Relaxed structures from a DFT study of the surface groups on fluorinated hexagonal La2O3(0001), with 15.0 F per nm²

They can include metastable forms, forms that only their symmetry keeps from distorting, and reference structures, such as a clean host or a free molecule. Many lattices were held, and may come from another functional. Learned potentials proposed many of the starting structures, and made any amorphous part.

A slab (18 F, 36 La and 45 O atoms), relaxed in r2SCAN+rVV10 with the first 45 atoms held:
99
Lattice="11.7859 0 0 -5.893 10.2069 0 0 0 21" pbc="T T F"
O 1.963 1.134 4.75
O 5.892 1.134 4.75
O 9.82 1.134 4.75
O -0.001 4.536 4.75
O 3.927 4.536 4.75
O 7.856 4.536 4.75
O -1.966 7.938 4.75
O 1.963 7.938 4.75
O 5.891 7.938 4.75
La -0.001 2.267 5.353
La 3.928 2.267 5.353
La 7.856 2.267 5.353
La -1.965 5.67 5.353
La 1.963 5.67 5.353
La 5.892 5.67 5.353
La -3.93 9.072 5.353
La -0.001 9.072 5.353
La 3.928 9.072 5.353
O 3.926 0 6.856
O 7.855 0 6.856
O 11.784 0 6.856
O 1.962 3.402 6.856
O 5.891 3.402 6.856
O 9.82 3.402 6.856
O -0.002 6.805 6.856
O 3.926 6.805 6.856
O 7.855 6.805 6.856
La 1.96 1.131 8.335
La 5.888 1.131 8.335
La 9.817 1.131 8.335
La -0.005 4.533 8.335
La 3.924 4.533 8.335
La 7.853 4.533 8.335
La -1.969 7.936 8.335
La 1.96 7.936 8.335
La 5.888 7.936 8.335
O -0.004 2.265 8.991
O 3.924 2.265 8.991
O 7.853 2.265 8.991
O -1.969 5.668 8.991
O 1.96 5.668 8.991
O 5.889 5.668 8.991
O -3.933 9.07 8.991
O -0.004 9.07 8.991
O 3.924 9.07 8.991
O 2.006 1.099 10.71
O -2.034 7.901 10.722
O 5.878 7.994 10.723
O 9.712 1.039 10.86
O 5.884 1.279 10.864
O 3.959 4.523 10.896
O 7.945 4.476 10.905
O -0.01 4.565 10.872
O 1.984 7.914 10.884
La 3.815 2.258 11.431
La 3.945 8.983 11.444
La 0.025 2.175 11.504
La 7.877 2.239 11.475
La 1.968 5.644 11.49
La -1.91 5.747 11.46
La 5.969 5.787 11.456
La -3.93 9.085 11.488
La -0.106 9.102 11.501
O 1.75 3.005 12.937
O 4.468 6.732 13.002
O -0.3 7.235 12.97
O -4.069 7.167 13.146
O -2.164 10.003 13.121
O -5.568 10.184 13.141
O -1.288 2.841 13.313
O 1.147 9.945 13.292
F 6.154 4.291 13.366
F 4.317 2.533 13.855
F -2.065 5.343 13.945
O 1.942 5.709 13.89
F 3.664 9.225 13.899
F 7.84 2.376 14.014
La 2.168 1.178 14.519
La -2.067 7.802 14.531
La 5.829 8.125 14.534
La 0.18 4.291 14.579
La 3.966 4.924 14.639
La 1.605 7.923 14.596
La 5.933 1.012 14.905
La 9.944 1.221 14.891
La 7.805 4.582 15.172
F -3.912 9.118 15.384
F 0.229 2.111 15.627
F 5.934 5.953 15.627
F -0.278 8.995 15.648
F 2.336 3.586 15.672
F -0.121 6.406 15.657
F 3.573 7.085 15.692
F 7.966 0.301 15.939
F 3.902 0.903 16.033
F 6.059 3.223 15.955
F 9.599 3.361 16.025
F -3.191 6.479 16.149
F 5.204 9.778 16.053

A slab (18 F, 36 La and 45 O atoms), relaxed in rev-vdW-DF2 with the first 45 atoms held:
99
Lattice="11.7859 0 0 -5.893 10.2069 0 0 0 21" pbc="T T F"
O 1.963 1.134 4.75
O 5.892 1.134 4.75
O 9.82 1.134 4.75
O -0.001 4.536 4.75
O 3.927 4.536 4.75
O 7.856 4.536 4.75
O -1.966 7.938 4.75
O 1.963 7.938 4.75
O 5.891 7.938 4.75
La -0.001 2.267 5.353
La 3.928 2.267 5.353
La 7.856 2.267 5.353
La -1.965 5.67 5.353
La 1.963 5.67 5.353
La 5.892 5.67 5.353
La -3.93 9.072 5.353
La -0.001 9.072 5.353
La 3.928 9.072 5.353
O 3.926 0 6.856
O 7.855 0 6.856
O 11.784 0 6.856
O 1.962 3.402 6.856
O 5.891 3.402 6.856
O 9.82 3.402 6.856
O -0.002 6.805 6.856
O 3.926 6.805 6.856
O 7.855 6.805 6.856
La 1.96 1.131 8.335
La 5.888 1.131 8.335
La 9.817 1.131 8.335
La -0.005 4.533 8.335
La 3.924 4.533 8.335
La 7.853 4.533 8.335
La -1.969 7.936 8.335
La 1.96 7.936 8.335
La 5.888 7.936 8.335
O -0.004 2.265 8.991
O 3.924 2.265 8.991
O 7.853 2.265 8.991
O -1.969 5.668 8.991
O 1.96 5.668 8.991
O 5.889 5.668 8.991
O -3.933 9.07 8.991
O -0.004 9.07 8.991
O 3.924 9.07 8.991
O 2.002 1.102 10.714
O -2.031 7.903 10.726
O 5.879 7.992 10.727
O 9.714 1.041 10.867
O 5.885 1.276 10.87
O 3.964 4.525 10.901
O 7.944 4.476 10.906
O -0.012 4.558 10.881
O 1.978 7.918 10.89
La 3.815 2.258 11.437
La 3.946 8.982 11.448
La 0.025 2.171 11.518
La 7.876 2.24 11.486
La 1.967 5.644 11.491
La -1.911 5.748 11.468
La 5.972 5.787 11.467
La -3.929 9.086 11.495
La -0.109 9.103 11.513
O 1.76 2.998 12.953
O 4.47 6.744 13.017
O -0.314 7.228 12.985
O -2.177 9.999 13.135
O -4.067 7.191 13.154
O -5.554 10.178 13.156
O 1.118 9.936 13.327
O -1.268 2.82 13.351
F 6.179 4.33 13.411
F 4.346 2.54 13.86
O 1.941 5.709 13.879
F 3.653 9.242 13.902
F 7.842 2.377 14.035
F -2.09 5.318 13.955
La 2.179 1.171 14.532
La -2.081 7.792 14.542
La 5.831 8.137 14.541
La 0.192 4.282 14.597
La 1.587 7.916 14.616
La 3.968 4.941 14.659
La 9.946 1.219 14.944
La 5.934 1.011 14.955
La 7.808 4.572 15.252
F -3.911 9.117 15.424
F 0.248 2.098 15.668
F 2.343 3.619 15.712
F 5.937 5.974 15.672
F -0.105 6.383 15.691
F 3.536 7.072 15.738
F -0.302 8.984 15.688
F 7.961 0.305 15.994
F 6.077 3.209 16.039
F 3.895 0.936 16.082
F 9.592 3.337 16.11
F 5.184 9.752 16.1
F -3.158 6.47 16.207

A slab (18 F, 36 La and 45 O atoms), relaxed in PBEsol with the first 45 atoms held:
99
Lattice="11.7859 0 0 -5.893 10.2069 0 0 0 21" pbc="T T F"
O 1.963 1.134 4.75
O 5.892 1.134 4.75
O 9.82 1.134 4.75
O -0.001 4.536 4.75
O 3.927 4.536 4.75
O 7.856 4.536 4.75
O -1.966 7.938 4.75
O 1.963 7.938 4.75
O 5.891 7.938 4.75
La -0.001 2.267 5.353
La 3.928 2.267 5.353
La 7.856 2.267 5.353
La -1.965 5.67 5.353
La 1.963 5.67 5.353
La 5.892 5.67 5.353
La -3.93 9.072 5.353
La -0.001 9.072 5.353
La 3.928 9.072 5.353
O 3.926 0 6.856
O 7.855 0 6.856
O 11.784 0 6.856
O 1.962 3.402 6.856
O 5.891 3.402 6.856
O 9.82 3.402 6.856
O -0.002 6.805 6.856
O 3.926 6.805 6.856
O 7.855 6.805 6.856
La 1.96 1.131 8.335
La 5.888 1.131 8.335
La 9.817 1.131 8.335
La -0.005 4.533 8.335
La 3.924 4.533 8.335
La 7.853 4.533 8.335
La -1.969 7.936 8.335
La 1.96 7.936 8.335
La 5.888 7.936 8.335
O -0.004 2.265 8.991
O 3.924 2.265 8.991
O 7.853 2.265 8.991
O -1.969 5.668 8.991
O 1.96 5.668 8.991
O 5.889 5.668 8.991
O -3.933 9.07 8.991
O -0.004 9.07 8.991
O 3.924 9.07 8.991
O 2.006 1.105 10.683
O -2.029 7.9 10.693
O 5.874 7.988 10.697
O 9.713 1.042 10.833
O 5.886 1.275 10.835
O -0.012 4.561 10.846
O 3.957 4.522 10.866
O 7.943 4.48 10.865
O 1.984 7.917 10.854
La 7.873 2.244 11.418
La 3.812 2.257 11.402
La 1.966 5.645 11.436
La -1.908 5.753 11.423
La 5.969 5.79 11.427
La 3.947 8.981 11.408
La 0.033 2.166 11.483
La -3.929 9.085 11.456
La -0.117 9.1 11.477
O 1.759 2.977 12.9
O -0.325 7.239 12.927
O 4.483 6.743 12.962
O -4.065 7.199 13.094
O -2.195 9.99 13.067
O -5.537 10.163 13.095
O -1.228 2.811 13.318
O 1.093 9.895 13.295
F 6.161 4.333 13.354
F 4.344 2.528 13.814
O 1.939 5.703 13.804
F 3.655 9.245 13.846
F 7.849 2.363 13.937
F -2.081 5.315 13.889
La 2.185 1.157 14.463
La 0.215 4.263 14.529
La -2.085 7.783 14.474
La 1.567 7.899 14.539
La 5.837 8.138 14.465
La 3.964 4.956 14.574
La 5.946 1.001 14.89
La 9.954 1.223 14.883
La 7.805 4.561 15.148
F -3.908 9.107 15.334
F 0.258 2.097 15.594
F 2.348 3.624 15.613
F 5.934 5.96 15.568
F -0.102 6.377 15.587
F 3.527 7.057 15.636
F -0.297 8.974 15.606
F 7.966 0.349 15.914
F 3.906 0.908 15.98
F 6.135 3.18 15.955
F 9.559 3.317 16.016
F 5.204 9.76 15.997
F -3.175 6.454 16.095
